Relaxed structures from a DFT study of SiHF3 adsorbed on Mo(111)

They can include metastable forms and reference structures, such as a clean host or a free molecule. Learned potentials proposed many of the starting structures, and made any amorphous part.

A slab (F3HMo84Si), relaxed in rev-vdW-DF2 with the first 42 atoms held:
89
Lattice="11.7814 0 0 -5.8907 10.203 0 0 0 27.5" pbc="T T F"
Mo 9.257 0.486 6
Mo 1.683 1.943 6
Mo 5.891 3.401 6
Mo -1.683 4.859 6
Mo 2.525 6.316 6
Mo 6.732 7.774 6
Mo -0.841 9.231 6
Mo 6.732 0.972 6.909
Mo -0.841 2.429 6.909
Mo 3.366 3.887 6.909
Mo 7.574 5.344 6.909
Mo 0 6.802 6.909
Mo 4.208 8.26 6.909
Mo -3.366 9.717 6.909
Mo 0 0 7.818
Mo 4.208 1.458 7.818
Mo 8.415 2.915 7.818
Mo 0.842 4.373 7.818
Mo 5.049 5.83 7.818
Mo -2.525 7.288 7.818
Mo 1.683 8.745 7.818
Mo 9.257 0.486 8.727
Mo 1.683 1.943 8.727
Mo 5.891 3.401 8.727
Mo -1.683 4.859 8.727
Mo 2.525 6.316 8.727
Mo 6.732 7.774 8.727
Mo -0.841 9.231 8.727
Mo 6.732 0.972 9.636
Mo -0.841 2.429 9.636
Mo 3.366 3.887 9.636
Mo 7.574 5.344 9.636
Mo 0 6.802 9.636
Mo 4.208 8.26 9.636
Mo -3.366 9.717 9.636
Mo 0 0 10.545
Mo 4.208 1.458 10.545
Mo 8.415 2.915 10.545
Mo 0.842 4.373 10.545
Mo 5.049 5.83 10.545
Mo -2.525 7.288 10.545
Mo 1.683 8.745 10.545
Mo 9.257 0.487 11.465
Mo 1.683 1.944 11.465
Mo 5.891 3.402 11.465
Mo -1.683 4.859 11.465
Mo 2.525 6.317 11.465
Mo 6.733 7.774 11.466
Mo -0.841 9.232 11.465
Mo 6.73 0.967 12.402
Mo -0.843 2.424 12.401
Mo 3.364 3.882 12.401
Mo 7.571 5.34 12.404
Mo -0.002 6.797 12.401
Mo 4.207 8.255 12.404
Mo -3.368 9.711 12.404
Mo 11.776 -0.001 13.284
Mo 4.202 1.456 13.287
Mo 8.411 2.914 13.287
Mo 0.836 4.372 13.287
Mo 5.044 5.829 13.284
Mo -2.529 7.287 13.284
Mo 1.679 8.744 13.287
Mo 9.25 0.484 14.301
Mo 1.674 1.941 14.301
Mo 5.882 3.399 14.301
Mo -1.69 4.858 14.301
Mo 2.518 6.313 14.301
Mo 6.725 7.772 14.297
Mo -0.848 9.229 14.301
Mo 6.726 0.969 15.023
Mo -0.848 2.426 15.023
Mo 3.36 3.884 15.024
Mo 7.567 5.342 15.022
Mo -0.007 6.799 15.023
Mo 4.202 8.256 15.022
Mo -3.373 9.714 15.021
Mo 11.768 0.007 15.747
Mo 4.196 1.451 15.738
Mo 8.405 2.914 15.738
Mo 0.832 4.369 15.74
Mo 5.032 5.816 15.747
Mo -2.522 7.282 15.748
Mo 1.676 8.741 15.738
F 5.743 6.635 18.446
F -3.582 7.478 18.428
F 6.241 9.184 18.438
Si 6.731 7.767 18.972
H 6.743 7.77 20.438

A slab (F3HMo84Si), relaxed in rev-vdW-DF2 with the first 42 atoms held:
89
Lattice="11.7814 0 0 -5.8907 10.203 0 0 0 27.5" pbc="T T F"
Mo 9.257 0.486 6
Mo 1.683 1.943 6
Mo 5.891 3.401 6
Mo -1.683 4.859 6
Mo 2.525 6.316 6
Mo 6.732 7.774 6
Mo -0.841 9.231 6
Mo 6.732 0.972 6.909
Mo -0.841 2.429 6.909
Mo 3.366 3.887 6.909
Mo 7.574 5.344 6.909
Mo 0 6.802 6.909
Mo 4.208 8.26 6.909
Mo -3.366 9.717 6.909
Mo 0 0 7.818
Mo 4.208 1.458 7.818
Mo 8.415 2.915 7.818
Mo 0.842 4.373 7.818
Mo 5.049 5.83 7.818
Mo -2.525 7.288 7.818
Mo 1.683 8.745 7.818
Mo 9.257 0.486 8.727
Mo 1.683 1.943 8.727
Mo 5.891 3.401 8.727
Mo -1.683 4.859 8.727
Mo 2.525 6.316 8.727
Mo 6.732 7.774 8.727
Mo -0.841 9.231 8.727
Mo 6.732 0.972 9.636
Mo -0.841 2.429 9.636
Mo 3.366 3.887 9.636
Mo 7.574 5.344 9.636
Mo 0 6.802 9.636
Mo 4.208 8.26 9.636
Mo -3.366 9.717 9.636
Mo 0 0 10.545
Mo 4.208 1.458 10.545
Mo 8.415 2.915 10.545
Mo 0.842 4.373 10.545
Mo 5.049 5.83 10.545
Mo -2.525 7.288 10.545
Mo 1.683 8.745 10.545
Mo 9.257 0.488 11.466
Mo 1.682 1.941 11.464
Mo 5.893 3.399 11.464
Mo -1.686 4.862 11.467
Mo 2.525 6.315 11.46
Mo 6.734 7.778 11.466
Mo -0.845 9.234 11.477
Mo 6.732 0.965 12.406
Mo -0.843 2.427 12.4
Mo 3.365 3.883 12.385
Mo 7.575 5.345 12.4
Mo -0.001 6.792 12.392
Mo 4.208 8.259 12.393
Mo -3.371 9.71 12.403
Mo 4.2 1.462 13.288
Mo 8.414 2.917 13.298
Mo 0.835 4.368 13.272
Mo 5.053 5.833 13.272
Mo -2.522 7.282 13.3
Mo 1.677 8.742 13.269
Mo 5.875 10.199 13.298
Mo 2.53 6.303 14.211
Mo 9.231 0.478 14.286
Mo 1.654 1.952 14.273
Mo 5.892 3.424 14.269
Mo -1.665 4.844 14.289
Mo 6.718 7.754 14.287
Mo -0.852 9.249 14.303
Mo 6.717 1.013 15.021
Mo -0.843 2.432 15.03
Mo 3.365 3.885 14.996
Mo 7.565 5.349 15.032
Mo 0.014 6.758 15.036
Mo 4.201 8.25 15.04
Mo -3.386 9.724 15.015
Mo 11.768 0.01 15.75
Mo 4.175 1.492 15.739
Mo 8.412 2.922 15.749
Mo -2.553 7.297 15.745
Mo 0.861 4.357 15.802
Mo 5.042 5.809 15.793
Mo 1.693 8.687 15.772
H -0.352 8.348 16.086
Si 2.366 6.92 17.463
F 1.559 5.412 17.683
F 3.91 6.2 17.701
F 2.181 7.449 18.982

A slab (F3HMo84Si), relaxed in rev-vdW-DF2 with the first 42 atoms held:
89
Lattice="11.7814 0 0 -5.8907 10.203 0 0 0 27.5" pbc="T T F"
Mo 9.257 0.486 6
Mo 1.683 1.943 6
Mo 5.891 3.401 6
Mo -1.683 4.859 6
Mo 2.525 6.316 6
Mo 6.732 7.774 6
Mo -0.841 9.231 6
Mo 6.732 0.972 6.909
Mo -0.841 2.429 6.909
Mo 3.366 3.887 6.909
Mo 7.574 5.344 6.909
Mo 0 6.802 6.909
Mo 4.208 8.26 6.909
Mo -3.366 9.717 6.909
Mo 0 0 7.818
Mo 4.208 1.458 7.818
Mo 8.415 2.915 7.818
Mo 0.842 4.373 7.818
Mo 5.049 5.83 7.818
Mo -2.525 7.288 7.818
Mo 1.683 8.745 7.818
Mo 9.257 0.486 8.727
Mo 1.683 1.943 8.727
Mo 5.891 3.401 8.727
Mo -1.683 4.859 8.727
Mo 2.525 6.316 8.727
Mo 6.732 7.774 8.727
Mo -0.841 9.231 8.727
Mo 6.732 0.972 9.636
Mo -0.841 2.429 9.636
Mo 3.366 3.887 9.636
Mo 7.574 5.344 9.636
Mo 0 6.802 9.636
Mo 4.208 8.26 9.636
Mo -3.366 9.717 9.636
Mo 0 0 10.545
Mo 4.208 1.458 10.545
Mo 8.415 2.915 10.545
Mo 0.842 4.373 10.545
Mo 5.049 5.83 10.545
Mo -2.525 7.288 10.545
Mo 1.683 8.745 10.545
Mo 9.257 0.486 11.466
Mo 1.684 1.944 11.465
Mo 5.89 3.402 11.465
Mo -1.683 4.86 11.465
Mo 2.525 6.317 11.465
Mo 6.733 7.774 11.466
Mo -0.842 9.232 11.466
Mo 6.731 0.968 12.403
Mo -0.844 2.424 12.4
Mo 3.365 3.882 12.403
Mo 7.572 5.338 12.402
Mo -0.002 6.798 12.403
Mo 4.207 8.255 12.404
Mo -3.369 9.712 12.402
Mo 4.203 1.455 13.288
Mo 8.41 2.914 13.282
Mo 0.837 4.372 13.284
Mo 5.045 5.83 13.288
Mo -2.532 7.287 13.288
Mo 1.678 8.745 13.287
Mo 5.886 10.201 13.282
Mo 9.25 0.485 14.292
Mo 1.678 1.939 14.298
Mo 5.885 3.398 14.3
Mo -1.694 4.859 14.298
Mo 2.518 6.314 14.303
Mo 6.723 7.774 14.302
Mo -0.849 9.228 14.303
Mo 6.731 0.971 15.024
Mo -0.847 2.426 15.01
Mo 3.36 3.882 15.023
Mo 7.568 5.336 15.025
Mo -0.009 6.797 15.023
Mo 4.203 8.262 15.024
Mo -3.379 9.714 15.026
Mo 4.2 1.451 15.739
Mo 0.828 4.364 15.733
Mo 5.04 5.827 15.74
Mo -2.536 7.286 15.74
Mo 1.673 8.739 15.737
Mo 8.401 2.914 15.756
Mo 5.885 10.196 15.757
F 11.062 0.58 18.334
F 9.094 2.289 18.344
H -0.288 3.062 18.712
Si 10.545 1.97 18.939
F 10.336 1.718 20.488

A slab (F3HMo84Si), relaxed in rev-vdW-DF2 with the first 42 atoms held:
89
Lattice="11.7814 0 0 -5.8907 10.203 0 0 0 27.5" pbc="T T F"
Mo 9.257 0.486 6
Mo 1.683 1.943 6
Mo 5.891 3.401 6
Mo -1.683 4.859 6
Mo 2.525 6.316 6
Mo 6.732 7.774 6
Mo -0.841 9.231 6
Mo 6.732 0.972 6.909
Mo -0.841 2.429 6.909
Mo 3.366 3.887 6.909
Mo 7.574 5.344 6.909
Mo 0 6.802 6.909
Mo 4.208 8.26 6.909
Mo -3.366 9.717 6.909
Mo 0 0 7.818
Mo 4.208 1.458 7.818
Mo 8.415 2.915 7.818
Mo 0.842 4.373 7.818
Mo 5.049 5.83 7.818
Mo -2.525 7.288 7.818
Mo 1.683 8.745 7.818
Mo 9.257 0.486 8.727
Mo 1.683 1.943 8.727
Mo 5.891 3.401 8.727
Mo -1.683 4.859 8.727
Mo 2.525 6.316 8.727
Mo 6.732 7.774 8.727
Mo -0.841 9.231 8.727
Mo 6.732 0.972 9.636
Mo -0.841 2.429 9.636
Mo 3.366 3.887 9.636
Mo 7.574 5.344 9.636
Mo 0 6.802 9.636
Mo 4.208 8.26 9.636
Mo -3.366 9.717 9.636
Mo 0 0 10.545
Mo 4.208 1.458 10.545
Mo 8.415 2.915 10.545
Mo 0.842 4.373 10.545
Mo 5.049 5.83 10.545
Mo -2.525 7.288 10.545
Mo 1.683 8.745 10.545
Mo 9.257 0.487 11.465
Mo 1.683 1.945 11.466
Mo 5.892 3.402 11.466
Mo -1.682 4.859 11.466
Mo 2.525 6.316 11.466
Mo 6.732 7.774 11.465
Mo -0.841 9.232 11.465
Mo 6.729 0.967 12.403
Mo -0.844 2.425 12.403
Mo 3.365 3.881 12.402
Mo 7.573 5.34 12.403
Mo -0.003 6.797 12.403
Mo 4.205 8.254 12.402
Mo -3.366 9.712 12.4
Mo 11.776 -0.001 13.284
Mo 4.203 1.457 13.282
Mo 8.41 2.915 13.288
Mo 0.838 4.373 13.288
Mo 5.045 5.827 13.288
Mo -2.53 7.286 13.282
Mo 1.678 8.745 13.287
Mo 9.248 0.485 14.303
Mo 1.677 1.945 14.298
Mo 5.882 3.396 14.301
Mo -1.691 4.858 14.301
Mo 2.518 6.315 14.304
Mo 6.724 7.768 14.298
Mo -0.85 9.229 14.292
Mo 6.72 0.968 15.024
Mo -0.846 2.428 15.023
Mo 3.363 3.878 15.026
Mo 7.571 5.345 15.026
Mo -0.011 6.802 15.023
Mo 4.205 8.255 15.023
Mo -3.373 9.714 15.01
Mo 8.406 2.911 15.739
Mo 0.833 4.372 15.739
Mo 5.04 5.823 15.74
Mo 1.676 8.742 15.737
Mo 5.886 10.198 15.733
Mo 4.199 1.457 15.756
Mo -2.535 7.278 15.756
F 3.985 0.555 18.34
F -2.396 8.198 18.349
H -4.27 9.884 18.711
Si -2.85 9.613 18.942
F -2.533 9.558 20.493

A slab (F3HMo84Si), relaxed in rev-vdW-DF2 with the first 42 atoms held:
89
Lattice="11.7814 0 0 -5.8907 10.203 0 0 0 27.5" pbc="T T F"
Mo 9.257 0.486 6
Mo 1.683 1.943 6
Mo 5.891 3.401 6
Mo -1.683 4.859 6
Mo 2.525 6.316 6
Mo 6.732 7.774 6
Mo -0.841 9.231 6
Mo 6.732 0.972 6.909
Mo -0.841 2.429 6.909
Mo 3.366 3.887 6.909
Mo 7.574 5.344 6.909
Mo 0 6.802 6.909
Mo 4.208 8.26 6.909
Mo -3.366 9.717 6.909
Mo 0 0 7.818
Mo 4.208 1.458 7.818
Mo 8.415 2.915 7.818
Mo 0.842 4.373 7.818
Mo 5.049 5.83 7.818
Mo -2.525 7.288 7.818
Mo 1.683 8.745 7.818
Mo 9.257 0.486 8.727
Mo 1.683 1.943 8.727
Mo 5.891 3.401 8.727
Mo -1.683 4.859 8.727
Mo 2.525 6.316 8.727
Mo 6.732 7.774 8.727
Mo -0.841 9.231 8.727
Mo 6.732 0.972 9.636
Mo -0.841 2.429 9.636
Mo 3.366 3.887 9.636
Mo 7.574 5.344 9.636
Mo 0 6.802 9.636
Mo 4.208 8.26 9.636
Mo -3.366 9.717 9.636
Mo 0 0 10.545
Mo 4.208 1.458 10.545
Mo 8.415 2.915 10.545
Mo 0.842 4.373 10.545
Mo 5.049 5.83 10.545
Mo -2.525 7.288 10.545
Mo 1.683 8.745 10.545
Mo 9.258 0.486 11.466
Mo 1.683 1.944 11.465
Mo 5.891 3.401 11.465
Mo -1.682 4.859 11.465
Mo 2.524 6.317 11.465
Mo 6.732 7.775 11.465
Mo -0.841 9.232 11.466
Mo 6.731 0.967 12.403
Mo -0.844 2.424 12.403
Mo 3.364 3.883 12.403
Mo 7.572 5.34 12.401
Mo -0.002 6.798 12.403
Mo 4.205 8.255 12.403
Mo -3.367 9.712 12.403
Mo 11.776 0 13.288
Mo 4.202 1.456 13.288
Mo 8.411 2.913 13.284
Mo 0.837 4.372 13.288
Mo 5.043 5.83 13.284
Mo -2.529 7.288 13.284
Mo 1.678 8.745 13.288
Mo 9.249 0.485 14.303
Mo 1.676 1.942 14.305
Mo 5.881 3.397 14.296
Mo -1.688 4.856 14.296
Mo 2.518 6.315 14.303
Mo 6.724 7.774 14.296
Mo -0.849 9.228 14.303
Mo 6.726 0.972 15.025
Mo -0.851 2.429 15.025
Mo 3.364 3.886 15.025
Mo 7.568 5.341 15.005
Mo -0.009 6.799 15.025
Mo 4.204 8.255 15.025
Mo -3.372 9.71 15.025
Mo 4.197 1.452 15.739
Mo 8.406 2.909 15.746
Mo 0.834 4.369 15.739
Mo 5.038 5.827 15.746
Mo -2.532 7.285 15.747
Mo 1.674 8.742 15.739
Mo 5.881 10.201 15.739
F 8.05 3.93 18.548
F -3.216 6.478 18.523
F 6.101 5.651 18.557
Si 7.577 5.357 19.074
H 7.594 5.369 20.54
